Relaxed structures: Ga14Se7BiTe13

A second Bi atom was put on Te sites at different distances from the first, in Bi-doped Ga2SeTe2. All runs used one cell of 35 atoms, in which the atoms and the lattice relaxed.

Ga14Se7BiTe13 (P1), spin-polarized, relaxed in r2SCAN:
35
Lattice="-8.3106 -0.0268 -5.9854 -2.0833 6.1244 9.0142 2.0779 6.0312 -8.9505" pbc="T T T"
Se -2.203 6.026 -10.422
Se -6.248 6.084 -10.354
Ga -6.252 4.176 -8.952
Ga -6.241 7.958 -8.908
Te -4.149 4.162 -7.294
Te -4.175 7.949 -7.25
Bi -0.002 7.737 -7.101
Ga -4.145 1.875 -5.966
Ga -8.291 10.236 -5.988
Ga -4.15 10.243 -5.936
Se -6.244 6.066 -4.366
Se -2.105 6.093 -4.363
Te -6.206 1.885 -4.307
Te -2.06 1.908 -4.289
Te -6.245 10.244 -4.268
Te -2.108 10.287 -4.203
Ga -6.217 4.165 -2.967
Ga -6.228 7.952 -2.957
Ga -2.071 4.195 -2.944
Ga -2.103 7.973 -2.932
Te -4.149 4.144 -1.275
Te -8.281 4.223 -1.258
Te 0.003 4.15 -1.273
Te -0.024 7.939 -1.256
Te -8.307 8.008 -1.271
Te -4.173 7.934 -1.245
Ga -4.107 1.814 0.044
Ga -0.053 1.811 0.044
Ga -4.198 10.271 -0.006
Se -6.199 6.119 1.627
Se -2.086 6.093 1.651
Te -2.087 10.313 1.665
Ga -2.081 4.181 3.081
Ga -2.076 7.995 3.056
Se -1.958 6.112 7.545

Ga14Se7BiTe13 (P1), spin-polarized, relaxed in PBEsol:
35
Lattice="-8.2269 -0.0273 -5.8143 -2.0636 6.0641 8.759 2.0581 5.9693 -8.6954" pbc="T T T"
Se -6.164 6.023 -10.152
Se -2.192 5.975 -10.214
Ga -6.192 4.142 -8.697
Ga -6.171 7.877 -8.666
Te -0.001 4.18 -7.111
Te -4.102 4.184 -7.033
Te -4.128 7.822 -6.991
Bi -0.003 7.578 -6.78
Ga -4.102 1.854 -5.802
Ga -8.203 10.131 -5.834
Ga -4.102 10.157 -5.77
Se -6.18 6.002 -4.339
Se -2.094 6.033 -4.334
Te -6.149 1.811 -4.137
Te -2.039 1.828 -4.108
Te -6.186 10.2 -4.095
Te -2.083 10.256 -4.026
Ga -6.154 4.131 -2.887
Ga -2.051 4.165 -2.861
Ga -6.162 7.861 -2.887
Ga -2.084 7.891 -2.859
Te -8.2 4.248 -1.176
Te -4.109 4.154 -1.179
Te 0.001 4.157 -1.175
Te -4.132 7.792 -1.157
Te -0.019 7.791 -1.178
Te -8.221 7.869 -1.182
Ga -4.161 10.174 -0.022
Ga -4.034 1.783 0.056
Ga -0.09 1.774 0.053
Se -2.071 6.037 1.507
Se -6.14 6.067 1.489
Ga -2.065 4.147 2.971
Ga -2.058 7.902 2.961
Se -1.933 6.055 7.24

Ga14Se7Bi2Te12 (P1), close pair, relaxed in r2SCAN:
35
Lattice="-8.386 0.0008 -6.0321 -2.0921 6.0176 9.0409 2.0913 6.018 -9.042" pbc="T T T"
Se -2.427 6.018 -10.627
Se -6.37 6.018 -10.409
Ga -6.316 4.149 -8.97
Ga -6.315 7.887 -8.971
Te -4.204 4.159 -7.365
Bi -0.013 4.424 -7.402
Bi -0.013 7.611 -7.398
Te -4.205 7.878 -7.367
Ga -4.178 1.884 -6.032
Ga -4.18 10.152 -6.034
Te -6.271 1.873 -4.397
Se -6.28 6.018 -4.407
Se -2.137 6.018 -4.389
Te -6.272 10.164 -4.397
Te -2.121 1.879 -4.292
Te -2.124 10.157 -4.293
Ga -6.256 4.12 -3.019
Ga -6.257 7.916 -3.019
Ga -2.111 7.886 -2.95
Ga -2.112 4.149 -2.95
Te -8.336 4.119 -1.309
Te -4.205 4.135 -1.292
Te -0.031 4.138 -1.278
Te -8.337 7.917 -1.31
Te -4.205 7.902 -1.294
Te -0.03 7.899 -1.279
Ga -4.225 1.776 -0.071
Ga 0.01 1.777 -0.072
Ga -4.229 10.259 -0.072
Ga 0.013 10.259 -0.073
Se -6.155 6.018 1.603
Se -2.051 6.018 1.713
Ga -2.091 4.101 3.17
Ga -2.093 7.941 3.166
Se -1.781 6.017 7.458

Ga14Se7Bi2Te12 (P1), middle pair, relaxed in r2SCAN:
35
Lattice="-8.3223 -0.0852 -5.9675 -2.0918 6.1675 9.0568 2.1043 5.9431 -8.897" pbc="T T T"
Se -2.035 5.911 -10.415
Se -6.303 6.038 -10.387
Ga -6.315 4.1 -9.007
Ga -2.139 7.667 -8.84
Ga -6.149 7.812 -8.795
Te -4.177 4.11 -7.351
Bi -4.133 7.637 -6.968
Bi -0.007 7.649 -7.022
Ga -4.156 1.824 -5.93
Ga -8.271 10.14 -5.903
Ga -4.124 10.134 -5.791
Te -6.207 1.872 -4.269
Te -2.056 1.889 -4.288
Se -6.256 6.055 -4.314
Se -2.098 6.084 -4.306
Te -6.257 10.223 -4.141
Te -2.054 10.259 -4.08
Ga -6.223 4.143 -2.909
Ga -2.085 4.159 -2.915
Ga -6.241 7.924 -2.87
Ga -2.081 7.947 -2.837
Te 0.01 4.141 -1.276
Te -4.143 4.084 -1.221
Te -8.273 4.194 -1.195
Te -8.325 7.93 -1.186
Te -4.176 7.852 -1.171
Te 0.006 7.905 -1.193
Ga -4.174 10.189 0.047
Ga -0.07 1.823 0.081
Se -6.216 6.117 1.702
Se -2.078 6.067 1.697
Te -2.078 10.254 1.718
Ga -2.064 4.155 3.129
Ga -2.068 7.959 3.1
Se -1.962 6.191 7.6

Ga14Se7Bi2Te12 (P1), middle pair, relaxed in PBEsol:
35
Lattice="-8.2398 -0.099 -5.7863 -2.0653 6.1347 8.7884 2.0832 5.8816 -8.6118" pbc="T T T"
Se -2.037 5.867 -10.17
Se -6.22 6.009 -10.16
Ga -6.275 4.064 -8.756
Ga -2.116 7.569 -8.524
Ga -6.044 7.74 -8.5
Te -4.146 4.093 -7.103
Bi -0.01 7.489 -6.652
Bi -4.087 7.495 -6.606
Ga -4.12 1.781 -5.771
Ga -8.176 10.056 -5.726
Ga -4.066 10.053 -5.611
Se -6.191 6.015 -4.28
Se -2.066 6.031 -4.253
Te -6.147 1.797 -4.087
Te -2.039 1.805 -4.109
Te -6.189 10.208 -3.951
Te -2.027 10.25 -3.875
Ga -6.151 4.117 -2.827
Ga -2.07 4.12 -2.818
Ga -6.174 7.859 -2.785
Ga -2.052 7.884 -2.747
Te 0.006 4.158 -1.171
Te -4.106 4.09 -1.11
Te -8.18 4.225 -1.102
Te -4.127 7.72 -1.08
Te -8.241 7.809 -1.092
Te 0.022 7.789 -1.098
Ga -4.131 10.106 0.033
Ga -0.104 1.793 0.099
Se -2.049 6.004 1.548
Se -6.149 6.07 1.554
Te -2.054 10.199 1.708
Ga -2.041 4.13 3.036
Ga -2.043 7.869 2.991
Se -1.94 6.176 7.285

Ga14Se7Bi2Te12 (P1), far pair, relaxed in r2SCAN:
35
Lattice="-8.3759 -0.0219 -6.0412 -2.0836 5.9818 9.0701 2.1065 5.9715 -9.057" pbc="T T T"
Se -6.405 6.014 -10.553
Se -2.081 5.965 -10.645
Ga -6.325 7.831 -9.07
Ga -6.273 4.197 -9.028
Te -4.195 7.729 -7.44
Bi -4.191 4.334 -7.266
Bi 0.023 7.616 -7.277
Ga -8.317 10.063 -6.084
Ga -4.153 10.059 -6.001
Ga -4.156 1.875 -5.92
Se -6.306 5.939 -4.418
Se -2.12 5.952 -4.415
Te -6.256 10.058 -4.37
Te -6.273 1.808 -4.332
Te -2.028 1.841 -4.312
Te -2.094 10.094 -4.304
Ga -6.278 4.069 -2.981
Ga -6.247 7.81 -2.985
Ga -2.119 7.818 -2.971
Ga -2.098 4.098 -2.944
Te -4.205 4.107 -1.295
Te -0.019 4.096 -1.31
Te -8.345 4.174 -1.267
Te -4.186 7.811 -1.284
Te -0.007 7.782 -1.318
Te -8.345 7.883 -1.322
Ga -4.109 1.764 -0.043
Ga -0.02 1.781 0.008
Ga -4.277 10.169 -0.038
Te -2.058 10.173 1.593
Se -6.215 6 1.653
Se -2.091 5.97 1.651
Ga -2.069 4.089 3.12
Ga -2.049 7.874 3.063
Se -1.899 5.951 7.574

Ga14Se7Bi2Te12 (P1), far pair, relaxed in PBEsol:
35
Lattice="-8.2858 -0.0105 -5.8482 -2.0723 5.9412 8.7847 2.0783 5.9236 -8.771" pbc="T T T"
Se -2.075 5.925 -10.4
Se -6.324 5.968 -10.315
Ga -6.268 7.779 -8.807
Ga -6.175 4.189 -8.72
Te -4.16 7.67 -7.178
Bi -4.137 4.38 -6.914
Bi 0.003 7.484 -6.932
Ga -8.232 9.995 -5.907
Ga -4.125 1.851 -5.754
Ga -4.116 10.011 -5.814
Se -6.257 5.9 -4.386
Se -2.096 5.917 -4.386
Te -6.202 10.052 -4.169
Te -6.219 1.74 -4.14
Te -2.017 1.766 -4.121
Te -2.074 10.093 -4.108
Ga -6.216 4.057 -2.897
Ga -2.076 4.084 -2.866
Ga -6.192 7.742 -2.899
Ga -2.113 7.758 -2.885
Te -4.159 4.14 -1.201
Te -0.021 4.109 -1.215
Te -8.262 4.225 -1.18
Te -4.157 7.704 -1.182
Te -0.011 7.655 -1.232
Te -8.267 7.783 -1.217
Ga -4.042 1.749 -0.039
Ga -0.06 1.749 0.021
Ga -4.276 10.113 -0.031
Se -2.081 5.934 1.494
Se -6.164 5.963 1.5
Te -2.052 10.112 1.566
Ga -2.052 4.076 2.993
Ga -2.044 7.798 2.961
Se -1.882 5.912 7.245
